Relaxed structures: amorphous SiO2/HfO2 with an oxide layer of 50% Na and 50% V

Each slab has the added oxide between SiO2 below and HfO2 above. Learned potentials melted, quenched and relaxed it. DFT then relaxed only its middle, for up to 12 steps.

A slab (Hf24Na4O108Si24V4), relaxed in r2SCAN:
164
Lattice="10.5 0 0 0 10.5 0 0 0 29" pbc="T T F"
O 4.413 2.258 5.205
O 3.94 5.146 5.255
O 2.058 3.404 5.394
O 4.41 7.723 5.509
O 5.436 10.142 5.596
O 2.868 0.084 5.666
Si 3.628 3.621 5.739
O 1.858 6.798 5.664
O 9.622 7.086 5.713
O 0.536 1.276 5.902
O 7.02 7.79 5.871
Si 4.308 0.776 5.954
Si 3.434 6.524 5.991
O 0.703 9.109 6.083
O 10.113 3.799 6.234
Si 5.616 8.594 6.16
Si 0.883 2.815 6.323
O 7.891 5.193 6.344
Si 0.564 7.515 6.341
Si 1.424 10.497 6.402
Si 8.194 6.815 6.464
Si 8.693 3.921 7.008
O 8.135 2.381 7.056
O 3.928 3.719 7.328
O 4.317 1.161 7.545
O 3.536 6.479 7.601
O 1.507 2.741 7.839
O 5.439 8.671 7.777
O 0.491 7.145 7.937
O 1.609 0.13 8.024
O 8.406 7.182 8.045
O 6.822 0.281 8.073
Si 7.302 1.797 8.339
Si 4.563 2.6 8.282
O 6.127 2.892 8.38
O 8.848 4.271 8.568
Si 1.221 1.483 8.826
Si 6.03 9.64 8.927
Si 9.74 7.282 8.983
O 10.164 1.448 9.185
Si 3.879 6.562 9.161
O 5.456 6.26 9.53
O 4.089 2.683 9.813
O 9.853 8.585 9.841
O 7.798 1.796 9.877
O 3.472 7.989 9.851
O 7.021 8.853 9.9
O 4.815 10.186 9.892
O 3.008 5.51 10.038
Si 8.893 4.652 10.111
O 9.699 6.026 10.113
O 1.915 1.5 10.306
Si 9.284 1.888 10.458
O 7.342 4.624 10.62
Si 4.09 9.079 10.847
O 9.612 3.414 10.921
Si 6.184 5.691 10.885
Si 3.126 2.303 11.033
Na 0.652 9.443 11.28
Si 6.855 8.422 11.424
O 9.454 0.816 11.643
Si 3.315 5.123 11.58
O 7.05 6.848 11.674
O 2.669 3.655 11.788
O 4.949 5.141 11.807
O 5.261 8.543 11.847
O 2.982 9.571 11.922
O 3.805 1.44 12.22
O 7.63 9.401 12.409
O 2.643 6.099 12.682
Si 8.728 0.003 12.84
Si 3.287 0.194 13.12
O 9.909 9.72 13.562
O 1.849 0.39 13.796
O 8.022 1.055 13.835
Na 5.452 8.206 14.192
O 4.398 10.314 14.251
Hf 2.036 6.302 14.521
O 1.092 8.033 14.751
Hf 0.706 9.862 15.032
O 7.194 3.292 15.294
O 0.137 5.55 15.271
O 10.44 2.035 15.382
O 3.531 7.316 15.429
O 7.449 8.305 15.45
O 2.433 4.624 15.505
Hf 8.505 1.627 15.612
O 3.231 1.937 15.721
Hf 1.611 2.93 16.057
Hf 4.559 0.587 16.153
O 6.758 0.364 16.317
O 9.299 10.2 16.284
O 2.44 9.952 16.465
V 7.724 9.36 16.611
O 5.029 8.944 16.823
V 6.688 3.627 16.858
V 0.165 5.71 16.926
V 3.748 7.911 17.04
O 5.264 2.653 17.225
O 9.165 6.354 17.244
O 6.841 5.226 17.328
O 8.021 2.597 17.536
O 1.299 6.886 17.514
O 0.624 4.164 17.749
O 1.425 1.801 17.824
O 4.378 6.503 17.789
O 4.271 0.551 18.226
O 7.701 8.565 18.182
Hf 2.262 0.004 18.39
O 3.042 8.593 18.642
Hf 8.039 6.43 18.929
O 0.671 9.54 19.124
O 3.19 3.868 19.247
Hf 4.653 2.298 19.286
Hf 1.236 2.964 19.424
O 5.907 3.928 19.438
O 8.673 4.647 19.407
Hf 1.224 7.678 19.445
Hf 4.53 5.485 19.496
Na 5.345 9.038 19.485
Hf 8.017 2.862 19.58
Na 8.982 9.597 19.812
O 9.864 1.984 19.91
O 6.241 6.628 19.948
O 9.825 7.013 19.895
O 2.679 1.474 20
O 6.417 1.47 19.989
O 2.811 6.498 20.083
O 1.086 2.855 21.637
O 4.588 2.853 21.635
O 8.088 2.852 21.635
O 1.087 8.105 21.644
O 4.586 8.103 21.639
O 8.091 8.102 21.642
O 1.089 0.328 21.834
O 4.59 0.327 21.832
O 8.093 0.326 21.834
O 1.089 5.579 21.837
O 4.588 5.579 21.835
O 8.091 5.577 21.835
Hf 2.839 1.442 22.12
Hf 6.342 1.44 22.119
Hf 9.84 1.442 22.121
Hf 2.838 6.693 22.127
Hf 6.34 6.691 22.126
Hf 9.839 6.693 22.128
Hf 1.088 4.106 23.223
Hf 4.588 4.103 23.221
Hf 8.089 4.103 23.221
Hf 1.089 9.358 23.227
Hf 4.59 9.356 23.223
Hf 8.091 9.355 23.225
O 2.838 0.004 23.647
O 6.341 0.004 23.646
O 9.841 0.002 23.65
O 2.841 2.811 23.59
O 6.339 2.811 23.588
O 9.836 2.81 23.593
O 6.339 5.252 23.648
O 2.844 8.062 23.599
O 6.337 8.063 23.594
O 9.837 8.06 23.603
O 2.838 5.252 23.65
O 9.839 5.251 23.651

A slab (Hf24Na4O108Si24V4), relaxed in r2SCAN:
164
Lattice="10.5 0 0 0 10.5 0 0 0 29" pbc="T T F"
O 0.461 9.756 5.104
O 0.655 1.933 5.209
O 9.621 7.134 5.299
O 3.019 0.403 5.537
O 9.746 4.379 5.603
Si 1.363 0.512 5.713
Si 9.87 8.713 5.797
O 8.379 9.39 5.787
Si 10.28 2.947 6.194
Si 9.252 5.818 6.247
O 5.738 10.232 6.216
Si 4.124 10.233 6.594
O 8.962 2.128 6.732
O 7.651 5.815 6.652
O 4.944 6.432 6.73
O 3.642 8.702 6.655
Si 7.14 9.61 6.844
O 2.16 6.698 7.193
O 1.25 0.537 7.33
O 0.056 8.493 7.25
Si 6.43 6.566 7.445
Si 3.674 7.267 7.365
O 0.745 3.134 7.509
O 6.796 8.162 7.508
O 10.139 5.967 7.603
Si 0.728 7.141 7.846
O 7.773 0.113 7.958
O 4.055 0.388 8.087
Si 8.644 1.46 8.184
Si 0.999 1.764 8.366
O 10.069 1.267 8.98
O 6.143 5.999 8.966
O 3.961 7.389 8.96
O 7.923 2.624 9.053
O 2.255 1.638 9.438
O 0.768 7.356 9.429
Si 3.202 0.259 9.478
O 2.176 9.529 9.648
Si 5.102 6.809 9.941
Si 1.388 8.39 10.49
Si 8.29 3.162 10.582
O 4.321 0.026 10.668
O 9.873 3.731 10.71
O 5.718 8.126 10.673
Na 5.113 3.508 10.882
O 4.299 5.757 10.914
O 7.224 4.182 11.096
O 8.255 1.752 11.403
O 2.38 7.469 11.36
O 1.796 4.785 11.47
O 0.295 9.062 11.454
Si 5.301 9.476 11.51
Si 2.875 5.977 11.749
Si 0.264 4.322 11.919
O 6.564 10.33 12.02
Si 7.785 0.793 12.583
O 10.127 5.654 12.565
O 4.543 8.888 12.835
Si 10.153 9.241 12.938
O 4.604 3.492 13.011
O 9.073 10.411 12.955
O 0.278 3.208 13.117
Na 6.776 4.359 13.213
O 3.241 6.165 13.309
O 9.319 7.931 13.381
O 7.337 1.627 13.885
Si 9.604 6.435 13.872
V 4.237 7.487 13.984
O 0.814 9.522 14.025
Si 3.982 3.318 14.424
O 2.414 2.853 14.509
O 8.328 5.756 14.527
Na 4.413 10.464 14.46
Si 0.82 2.906 14.604
O 5.643 6.814 14.616
O 0.326 6.485 14.992
O 3.427 8.198 15.166
O 0.259 1.478 15.268
O 4.704 2.094 15.318
O 4.05 4.623 15.416
O 6.686 3.943 15.51
O 6.405 10.295 15.722
Hf 6.773 2.023 15.766
O 0.244 3.819 15.822
Hf 1.11 10.162 15.857
O 2.815 0.43 15.999
Hf 6.981 5.847 16.006
O 7.681 7.872 16.352
V 0.935 6.7 16.594
O 1.146 8.347 16.808
V 6.699 9.127 16.915
Si 3.744 4.928 16.957
O 2.391 5.857 16.97
Hf 10.155 2.39 17.138
Hf 3.874 1.625 17.262
O 8.248 2.131 17.255
O 5.244 8.419 17.418
O 5.781 1.693 17.62
O 5.002 5.792 17.564
O 0.149 0.4 17.667
O 3.417 3.535 17.746
O 7.777 5.229 17.685
O 10.361 6.353 17.857
O 7.318 10.052 18.305
O 3.51 0.221 18.573
O 0.538 2.971 18.81
V 4.967 7.246 18.966
O 3.342 7.637 18.994
O 6.905 7.39 19.16
Hf 7 1.925 19.31
O 5.981 3.576 19.528
Hf 7.156 5.2 19.491
Hf 10.457 10.404 19.645
Hf 0.013 7.191 19.726
O 1.239 8.778 19.681
O 8.489 3.489 19.826
O 9.182 8.754 19.905
Hf 3.175 9.518 19.983
Na 3.807 3.894 20.079
Hf 7.106 9.225 20.111
O 5.203 5.993 20.249
O 5.103 8.741 20.156
O 5.794 0.69 20.333
O 8.701 0.776 20.311
Hf 10.301 3.969 20.287
O 1.249 5.664 20.282
O 1.685 0.608 20.429
O 9.017 5.863 20.362
O 0.012 2.284 21.975
O 3.509 2.285 21.972
O 7.011 2.286 21.973
O 0.014 7.536 21.969
O 3.512 7.535 21.97
O 7.015 7.537 21.969
O 0.009 5.008 22.169
O 3.512 5.009 22.168
O 7.01 5.008 22.167
O 0.011 10.257 22.169
O 3.511 10.258 22.165
O 7.013 10.26 22.167
Hf 1.761 0.872 22.457
Hf 5.262 0.873 22.454
Hf 8.763 0.873 22.458
Hf 1.761 6.122 22.453
Hf 5.261 6.124 22.454
Hf 8.759 6.122 22.455
Hf 0.01 3.536 23.559
Hf 3.511 3.536 23.557
Hf 7.009 3.536 23.557
Hf 0.011 8.784 23.556
Hf 3.511 8.786 23.555
Hf 7.012 8.787 23.555
O 1.761 2.24 23.93
O 5.261 2.24 23.927
O 8.762 2.241 23.93
O 1.761 7.49 23.924
O 5.263 7.492 23.925
O 8.761 7.491 23.926
O 1.761 4.682 23.98
O 5.261 4.682 23.982
O 8.757 4.682 23.983
O 1.762 9.931 23.982
O 5.261 9.932 23.979
O 8.761 9.933 23.984

A slab (Hf24Na4O108Si24V4), relaxed in r2SCAN:
164
Lattice="10.5 0 0 0 10.5 0 0 0 29" pbc="T T F"
O 3.448 8.718 5.304
O 6.03 9.548 5.434
O 0.634 7.739 5.459
O 8.596 8.468 5.792
O 4.009 0.845 5.9
Si 2.166 7.961 6.03
Si 4.506 9.771 6.015
O 7.993 0.663 6.065
O 9.42 3.087 6.184
Si 7.485 9.611 6.207
O 9.349 5.873 6.275
O 2.666 6.396 6.256
Si 9.773 7.464 6.348
O 10.472 0.589 6.45
O 3.148 3.468 6.368
Si 9.185 1.55 6.743
Si 3.411 1.947 6.963
Si 9.834 4.478 6.989
Si 2.521 4.906 6.964
O 0.948 4.583 7.138
O 1.863 9.152 7.144
Si 1.078 0.036 7.505
O 2.069 1.305 7.621
O 4.611 9.432 7.613
O 7.209 9.273 7.769
O 10.144 7.732 7.925
O 8.902 1.745 8.344
O 4.399 2.02 8.26
O 3.348 5.159 8.321
O 9.188 4.302 8.478
Si 5.838 8.989 8.567
O 0.243 10.16 8.845
O 5.655 7.423 8.956
Si 10.336 8.632 9.25
Si 9.097 2.984 9.45
Si 4.072 2.013 9.805
Si 3.279 4.889 9.906
O 1.142 8.011 9.96
O 6.049 9.668 10.035
O 9.018 8.458 10.155
O 3.206 0.735 10.254
O 3.252 3.317 10.259
O 5.545 1.927 10.389
O 7.781 3.245 10.421
O 1.85 5.468 10.378
O 4.711 5.437 10.473
Si 5.581 6.811 10.465
O 10.248 2.794 10.604
O 7.139 6.543 10.931
Si 1.094 6.766 10.985
O 7.759 0.742 11.193
Si 6.912 2.112 11.157
O 10.022 6.527 11.353
Si 8.518 7.424 11.425
Si 6.854 9.894 11.434
O 4.686 7.771 11.454
Si 2.701 0.615 11.785
O 1.192 1.095 11.962
Si 0.333 2.458 12.122
O 7.695 8.721 12.143
O 2.094 7.194 12.17
O 2.856 9.609 12.231
Si 3.391 8.108 12.384
Na 7.097 4.838 12.55
O 5.755 10.376 12.558
O 3.707 1.549 12.691
O 6.315 2.462 12.666
O 1.301 3.599 12.742
Si 5.229 1.281 13.146
O 8.555 6.612 13.202
O 9.715 2.197 13.275
O 3.296 5.247 13.413
O 0.066 8.488 13.658
O 3.798 8.019 13.945
O 5.73 5.778 14.048
V 2.026 4.553 14.088
V 10.014 7.005 14.13
O 0.858 5.854 14.379
O 5.217 1.203 14.774
V 4.724 6.79 14.846
O 7.88 1.94 14.938
Si 9.571 2.136 14.935
Na 8.651 9.487 15.063
O 2.691 3.839 15.522
Na 1.926 9.107 15.452
O 10.064 0.756 15.615
O 9.908 3.543 15.621
Na 7.459 5.867 15.582
V 6.402 2.09 15.736
O 9.399 7.314 15.692
O 5.768 7.691 15.787
O 5.903 3.676 15.87
O 3.723 6.185 16.186
Hf 4.146 4.194 16.972
O 6.381 1.462 17.298
O 0.708 9.104 17.448
O 3.445 9.292 17.394
O 3.811 2.185 17.524
O 8.542 5.565 17.491
O 0.604 5.739 17.549
O 8.707 9.257 17.48
O 8.765 2.196 17.599
O 0.836 2.171 17.651
Hf 9.895 3.921 17.741
O 5.629 5.62 17.665
O 5.942 9.269 17.725
Hf 9.928 0.468 17.814
Hf 9.769 7.416 17.778
Hf 4.8 7.565 17.768
Hf 4.616 0.37 18.017
O 3.1 4.284 18.652
O 3.118 7.301 18.915
Hf 2.177 2.305 19.018
Hf 1.991 9.18 18.989
Hf 7.173 5.538 19.06
Hf 1.804 5.765 19.129
Hf 7.387 9.208 19.104
Hf 7.381 2.216 19.151
O 8.374 7.39 19.227
O 3.132 0.448 19.342
O 8.519 3.932 19.349
O 8.47 0.437 19.351
O 0.647 0.321 19.483
O 5.994 3.777 19.5
O 0.716 3.934 19.523
O 5.877 7.418 19.517
O 0.6 7.496 19.518
O 5.891 0.512 19.59
O 1.819 2.176 21.197
O 7.068 2.166 21.198
O 1.821 5.665 21.192
O 7.07 5.668 21.195
O 1.821 9.168 21.196
O 7.071 9.162 21.197
O 4.543 2.166 21.39
O 9.791 2.171 21.388
O 4.545 5.666 21.388
O 9.794 5.668 21.384
O 4.545 9.165 21.388
O 9.796 9.171 21.39
Hf 0.409 0.421 21.68
Hf 5.66 0.415 21.681
Hf 0.412 3.92 21.678
Hf 5.66 3.917 21.68
Hf 0.412 7.417 21.675
Hf 5.663 7.415 21.681
Hf 3.075 2.167 22.779
Hf 8.325 2.168 22.781
Hf 3.076 5.665 22.776
Hf 8.328 5.666 22.778
Hf 3.076 9.164 22.778
Hf 8.326 9.166 22.779
O 1.782 0.423 23.15
O 1.784 7.417 23.147
O 4.222 0.414 23.203
O 7.032 0.417 23.151
O 9.473 0.419 23.206
O 1.783 3.923 23.153
O 4.225 3.916 23.204
O 7.035 3.92 23.151
O 9.476 3.918 23.203
O 4.225 7.415 23.204
O 7.035 7.417 23.154
O 9.476 7.416 23.2

A slab (Hf24Na4O108Si24V4), relaxed in r2SCAN:
164
Lattice="10.5 0 0 0 10.5 0 0 0 29" pbc="T T F"
O 6.463 9.793 5.208
O 0.962 0.732 5.262
O 8.982 10.395 5.269
O 8.366 7.775 5.446
O 3.79 0.089 5.49
O 9.45 2.54 5.51
O 7.145 3.904 5.589
O 9.337 5.275 5.819
Si 7.912 9.303 5.787
Si 9.97 1.032 5.869
O 4.889 5.607 5.892
O 4.597 8.189 5.936
Si 5.062 9.721 6.046
Si 2.286 0.317 6.126
O 4.737 3.018 6.132
Si 8.681 3.822 6.157
Si 5.747 4.28 6.324
Si 9.066 6.73 6.501
Si 4.341 6.861 6.797
O 0.046 7.358 6.831
O 1.889 9.407 6.838
O 2.49 1.681 6.999
O 2.732 6.909 7.143
Si 3.699 2.698 7.322
Si 1.471 7.931 7.395
O 7.829 9.237 7.421
O 9.979 0.842 7.485
O 5.452 10.163 7.585
O 8.748 3.639 7.777
O 8.011 6.479 7.761
O 3.157 4.156 7.862
O 6.177 4.528 7.875
O 5.326 6.929 8.107
O 4.516 2.015 8.541
O 0.675 4.201 8.501
Si 6.609 5.971 8.481
Si 6.807 9.943 8.476
O 7.673 0.758 8.92
Si 9.307 0.82 8.96
O 1.216 8.129 8.968
Si 9.737 3.711 9.054
Si 2.153 4.224 9.147
O 9.722 2.213 9.701
O 9.854 9.991 9.738
O 6.508 9.102 9.809
O 2.414 2.823 9.949
Si 3.969 2.285 10.039
O 6.773 5.844 10.067
Si 0.294 8.728 10.133
O 9.39 4.83 10.169
O 2.361 5.489 10.157
O 4.777 3.571 10.624
O 9.884 7.503 10.723
O 4.077 8.706 10.761
O 4.093 1.018 10.985
Si 5.643 8.897 11.164
O 1.335 9.273 11.244
Si 9.713 5.968 11.282
Si 6.785 6.066 11.672
Si 2.215 5.776 11.777
Si 2.813 8.858 11.789
O 6.226 7.569 11.906
O 0.597 5.578 12.076
Si 4.639 3.901 12.204
O 8.347 5.979 12.187
O 5.788 10.152 12.207
O 2.61 7.283 12.26
O 3.226 4.715 12.521
O 5.894 4.941 12.474
Si 4.493 0.704 12.601
O 3.217 10.063 12.805
O 4.635 2.44 12.95
Na 9.441 9.441 13.509
O 4.896 0.494 14.324
O 5.069 8.04 14.523
O 7.457 9.469 14.547
O 0.065 0.311 14.819
V 5.883 9.51 14.847
O 10.252 8.045 14.986
O 2.031 6.372 15.095
O 2.298 1.954 15.35
V 0.657 1.417 15.83
Na 8.256 4.075 15.787
V 0.467 6.859 15.816
Hf 3.559 7.43 15.776
Na 2.881 4.191 15.851
O 2.888 9.357 15.893
Hf 3.648 0.63 16.009
O 10.013 2.632 16.114
O 9.886 5.595 16.116
O 4.535 5.856 16.387
O 5.519 9.853 16.536
O 4.904 2.139 16.871
O 0.927 0.911 17.51
O 0.853 7.264 17.493
Na 9.972 9.336 17.69
O 8.745 0.844 17.995
O 3.427 7.631 17.974
O 3.57 0.427 18.098
O 3.502 4.036 18.147
O 0.773 4.101 18.091
O 8.671 4.082 18.069
O 8.732 7.369 18.092
O 5.939 7.577 18.139
O 5.922 4.118 18.185
Hf 10.001 2.421 18.308
Hf 9.963 5.776 18.328
V 4.821 2.705 18.446
Hf 4.822 5.874 18.401
Hf 4.77 9.225 18.419
O 6.193 2.081 19.418
Hf 7.483 7.644 19.545
O 1.084 9.357 19.472
O 6.317 9.593 19.54
Hf 2.132 0.531 19.558
Hf 7.719 0.538 19.624
Hf 2.099 4.09 19.608
Hf 7.413 4.127 19.641
Hf 2.064 7.633 19.572
O 1.005 2.221 19.765
O 0.967 5.952 19.775
O 6.329 5.859 19.857
O 3.601 2.371 19.961
O 3.506 5.86 20.017
O 8.776 2.404 20.08
O 8.809 5.721 20.076
O 3.567 9.257 20.085
O 8.753 9.336 20.102
O 2.392 0.586 21.723
O 7.645 0.592 21.709
O 2.392 4.076 21.73
O 7.645 4.088 21.709
O 2.395 7.574 21.723
O 7.647 7.586 21.707
O 4.915 0.588 21.907
O 10.17 0.588 21.919
O 4.917 4.086 21.913
O 10.17 4.086 21.922
O 4.918 7.584 21.903
O 10.173 7.588 21.914
Hf 3.797 2.336 22.209
Hf 9.054 2.338 22.201
Hf 3.8 5.834 22.208
Hf 9.056 5.838 22.197
Hf 3.802 9.334 22.2
Hf 9.057 9.338 22.198
Hf 1.137 0.584 23.31
Hf 6.386 0.589 23.292
Hf 1.135 4.083 23.314
Hf 6.389 4.088 23.294
Hf 1.137 7.583 23.308
Hf 6.388 7.587 23.289
O 2.428 2.328 23.687
O 5.237 2.338 23.728
O 7.676 2.342 23.666
O 10.485 2.335 23.738
O 2.428 5.832 23.682
O 5.237 5.841 23.728
O 7.677 5.842 23.661
O 10.485 5.838 23.734
O 2.429 9.329 23.671
O 5.237 9.338 23.722
O 7.676 9.338 23.659
O 10.486 9.336 23.735

A slab (Hf24Na4O108Si24V4), relaxed in r2SCAN:
164
Lattice="10.5 0 0 0 10.5 0 0 0 29" pbc="T T F"
O 3.967 4.629 5.119
O 3.258 1.998 5.354
O 1.226 3.705 5.41
O 4.621 7.228 5.452
Si 2.859 3.557 5.714
O 6.643 5.344 5.782
Si 5.016 5.669 5.866
O 6.356 9.007 6.116
O 9.648 1.973 6.182
O 9.304 4.615 6.162
O 8.404 7.239 6.22
O 3.869 9.921 6.17
O 8.76 9.915 6.343
Si 10.417 3.417 6.392
Si 4.815 8.59 6.386
Si 8.084 5.656 6.546
Si 3.644 0.997 6.601
Si 7.81 8.662 6.748
Si 8.967 0.831 7.131
O 5.014 1.647 7.189
O 2.965 3.715 7.325
O 4.716 5.544 7.443
O 2.458 1.23 7.743
O 7.546 1.38 7.689
O 0.539 3.223 7.911
O 4.599 8.04 7.915
O 2.336 6.853 8.099
O 8.011 5.58 8.175
Si 6.07 1.26 8.336
Si 2.073 2.758 8.277
Si 3.93 6.607 8.341
O 9.85 0.458 8.425
O 7.625 8.585 8.381
O 5.637 10.237 8.705
O 10.43 6.488 8.899
O 0.984 8.976 8.991
Si 1.23 7.398 9.151
Si 9.048 5.77 9.378
Si 6.597 9.154 9.531
O 5.99 2.294 9.559
Si 0.161 10.239 9.638
O 2.562 3.177 9.745
O 4.049 6.086 9.862
O 9.247 4.308 10.081
O 0.918 0.989 10.402
O 8.272 6.677 10.45
O 5.665 8.134 10.38
O 1.775 7.157 10.658
O 7.498 9.803 10.715
O 9.928 9.544 10.893
Si 3.102 6.407 11.144
Si 5.915 2.445 11.151
Si 3.017 3.483 11.25
O 4.619 3.373 11.514
Si 8.827 3.776 11.558
O 7.319 3.101 11.679
O 5.618 1.036 11.832
O 2.684 4.981 11.796
Si 0.747 1.681 11.889
Si 8.632 9.44 11.851
O 9.942 2.678 11.975
Si 8.07 6.553 12.049
Si 5.475 7.813 11.978
O 2.112 2.536 12.177
O 3.977 7.23 12.21
O 6.483 6.6 12.395
O 8.731 5.126 12.503
O 8.67 7.955 12.566
O 5.745 9.156 12.816
O 3.432 10.323 12.827
Si 5.014 0.098 13.016
O 0.698 0.619 13.092
O 8.52 10.43 13.104
O 1.41 8.451 13.238
V 1.904 9.886 13.664
Na 3.617 4.905 14.022
O 5.304 0.897 14.383
Na 7.154 2.587 14.445
V 8.702 10.318 14.943
O 4.938 7.997 15.09
O 8.969 1.382 15.333
O 2.655 6.371 15.402
O 1.981 9.983 15.353
O 7.692 4.479 15.48
O 7.16 9.863 15.556
O 9.841 9.286 15.674
O 10.35 4.466 15.916
O 4.926 5.278 15.873
Na 0.703 2.075 16.032
V 4.26 6.979 16.138
O 2.665 3.67 16.205
Hf 5.506 0.481 16.351
Hf 1.525 5.313 16.637
Na 7.585 7.901 16.564
V 8.77 4.526 16.677
O 5.804 2.438 16.769
O 3.07 8.141 17.123
Hf 1.129 9.122 17.063
Hf 4.389 3.899 17.212
O 0.573 7.108 17.215
O 3.849 0.534 17.36
O 0.429 0.468 17.579
O 8.509 6 17.603
O 5.315 7.128 17.646
O 8.538 3.157 17.758
O 6.788 0.464 17.922
O 3.234 5.536 18.139
O 6.085 4.296 18.633
O 0.735 4.784 18.631
Hf 6.932 2.416 18.653
O 3.344 3.016 18.891
O 7.201 8.293 18.912
O 10.138 8.78 18.948
Hf 3.512 7.812 19.032
O 2.149 9.473 18.988
Hf 6.683 6.299 19.113
Hf 10.262 6.752 19.064
Hf 3.361 0.697 19.285
Hf 10.358 0.223 19.419
O 4.665 9.427 19.512
Hf 6.58 9.937 19.634
Hf 2.416 4.583 19.665
O 8.438 1.122 19.836
O 5.318 1.414 19.904
O 1.741 6.773 19.942
O 1.494 1.35 20.002
O 8.532 6.442 20.038
O 4.956 6.68 20.067
O 3.297 0.068 21.617
O 6.794 0.07 21.615
O 10.293 0.067 21.612
O 3.297 5.318 21.615
O 6.79 5.318 21.617
O 10.295 5.317 21.613
O 3.298 2.595 21.808
O 6.792 2.596 21.809
O 10.296 2.593 21.808
O 3.297 7.844 21.809
O 6.793 7.846 21.807
O 10.295 7.845 21.808
Hf 1.547 1.479 22.096
Hf 5.045 1.478 22.1
Hf 8.544 1.479 22.097
Hf 1.545 6.73 22.094
Hf 5.045 6.728 22.098
Hf 8.544 6.73 22.097
Hf 3.297 4.064 23.199
Hf 6.794 4.064 23.201
Hf 10.296 4.065 23.196
Hf 3.297 9.314 23.2
Hf 6.796 9.315 23.199
Hf 10.296 9.317 23.197
O 1.541 0.11 23.569
O 5.049 0.108 23.575
O 8.547 0.109 23.572
O 1.548 2.917 23.623
O 5.043 2.914 23.63
O 8.544 2.915 23.623
O 1.542 5.359 23.566
O 5.045 5.357 23.573
O 8.547 5.356 23.567
O 1.548 8.169 23.621
O 5.046 8.166 23.626
O 8.544 8.167 23.623

A slab (Hf24Na4O108Si24V4), relaxed in r2SCAN:
164
Lattice="10.5 0 0 0 10.5 0 0 0 29" pbc="T T F"
O 2.502 4.258 5.033
O 5.231 5.897 5.255
O 10.445 3.09 5.451
Si 3.899 4.96 5.682
O 7.493 2.953 5.876
O 7.966 6.501 5.911
Si 1.437 3.488 6.046
O 4.702 3.563 6.01
Si 9.06 3.06 6.391
Si 6.396 6.218 6.399
O 0.376 6.528 6.424
O 2.119 2.193 6.71
O 3.147 6.063 6.655
Si 6.14 3.351 6.759
Si 9.309 6.097 6.794
O 9.16 4.525 7.036
O 6.425 4.864 7.336
Si 1.668 5.991 7.345
O 5.918 7.503 7.254
O 9.197 1.808 7.425
O 1.319 4.409 7.406
O 5.834 2.175 7.829
O 5.696 10.062 7.993
O 3.481 0.656 8.075
O 9.209 6.753 8.243
Si 2.323 1.757 8.262
Si 6.169 8.598 8.414
Si 5.029 0.92 8.493
O 7.749 8.847 8.605
O 0.892 1.212 8.784
O 1.892 6.64 8.825
Si 9.854 1.72 8.907
Si 8.926 7.964 9.229
O 2.946 2.829 9.327
O 10.27 8.752 9.645
O 9.751 3.108 9.78
O 5.461 8.148 9.769
O 9.234 0.626 9.932
O 4.972 1.294 10.085
Si 2.064 6.615 10.431
Si 3.99 2.538 10.556
O 3.63 6.473 10.674
O 4.877 3.837 10.827
O 7.477 3.886 10.751
O 8.692 7.401 10.753
Si 5.007 7.225 11.001
Si 8.932 3.371 11.168
O 1.322 5.394 11.225
O 1.448 7.943 11.156
O 6.098 6.094 11.303
V 10.184 8.205 11.421
Si 9.768 0.695 11.482
Si 6.18 4.49 11.564
O 0.809 1.098 11.727
O 3.19 2.137 11.893
O 8.84 1.941 12.033
O 9.635 4.392 12.21
O 9.606 9.713 12.152
O 4.743 8.157 12.272
O 2.865 10.059 12.394
Si 0.351 5.425 12.535
Si 2.207 1.035 12.564
O 10.202 6.929 12.667
Na 6.619 1.874 12.96
O 6.309 4.118 13.088
Si 4.218 9.459 13.064
O 5.352 0.104 13.212
O 1.061 5.071 13.921
O 1.998 1.338 14.111
Na 8.172 4.736 14.361
Na 5.047 5.438 14.416
O 4.128 9.078 14.633
O 6.486 1.335 15.112
O 6.977 6.463 15.142
V 5.669 10.257 15.096
O 6.983 9.175 15.198
Si 0.815 4.753 15.549
Si 2 1.938 15.632
O 0.904 3.129 15.652
O 3.486 2.649 15.817
O 9.831 5.255 15.952
O 8.087 3.252 16.054
V 7.227 7.669 16.201
O 1.959 5.459 16.43
O 8.624 0.653 16.508
O 5.165 4.749 16.496
Na 2.983 8.392 16.466
V 7.434 1.913 16.591
O 5.055 10.352 16.628
O 1.705 0.796 16.703
O 8.777 7.54 16.775
Si 4.471 3.345 16.882
O 5.68 2.34 17.392
O 6.331 7.294 17.658
Hf 9.216 5.687 17.869
O 3.67 3.974 18.235
O 0.367 6.812 18.23
O 3.625 6.694 18.295
O 0.189 9.44 18.303
Hf 8.986 0.079 18.405
O 0.172 4.307 18.372
Hf 5.375 5.611 18.448
O 7.071 9.713 18.445
O 3.548 1.417 18.498
O 7.806 1.841 18.547
O 7.317 4.805 18.482
Hf 1.923 5.57 18.526
O 3.505 9.442 18.47
Hf 5.2 0.269 18.688
Hf 1.791 0.359 18.735
O 10.396 1.41 18.919
O 8.737 7.045 19.547
Hf 7.082 3.223 19.824
Hf 0.146 8.111 19.833
Hf 7.107 8.225 19.844
Hf 0.27 3.062 19.937
Hf 3.621 8.065 19.917
Hf 3.678 2.8 19.962
O 5.48 7.009 20.033
O 5.508 1.788 20.07
O 1.891 6.978 20.129
O 1.914 1.786 20.246
O 5.329 4.343 20.228
O 1.989 4.301 20.272
O 8.901 9.546 20.319
O 8.922 3.888 20.409
O 1.805 9.506 20.374
O 5.315 9.537 20.355
O 0.138 3.108 22.009
O 3.635 3.108 22.009
O 7.137 3.111 22.008
O 0.139 8.359 22.011
O 3.636 8.359 22.012
O 7.14 8.36 22.011
O 0.142 0.384 22.204
O 3.641 0.384 22.205
O 7.142 0.385 22.202
O 0.143 5.636 22.205
O 3.642 5.635 22.205
O 7.143 5.637 22.203
Hf 1.892 4.52 22.495
Hf 5.392 4.521 22.492
Hf 8.892 4.522 22.492
Hf 1.891 9.771 22.496
Hf 5.391 9.772 22.494
Hf 8.891 9.772 22.495
Hf 0.142 1.857 23.593
Hf 3.642 1.857 23.593
Hf 7.143 1.858 23.591
Hf 0.144 7.107 23.595
Hf 3.644 7.105 23.595
Hf 7.144 7.106 23.594
O 1.892 0.709 24.019
O 5.394 0.71 24.018
O 8.892 0.71 24.018
O 1.888 3.15 23.968
O 5.389 3.151 23.964
O 8.889 3.151 23.964
O 1.895 5.958 24.02
O 5.394 5.96 24.018
O 8.893 5.96 24.018
O 1.889 8.4 23.97
O 5.389 8.401 23.966
O 8.892 8.401 23.968
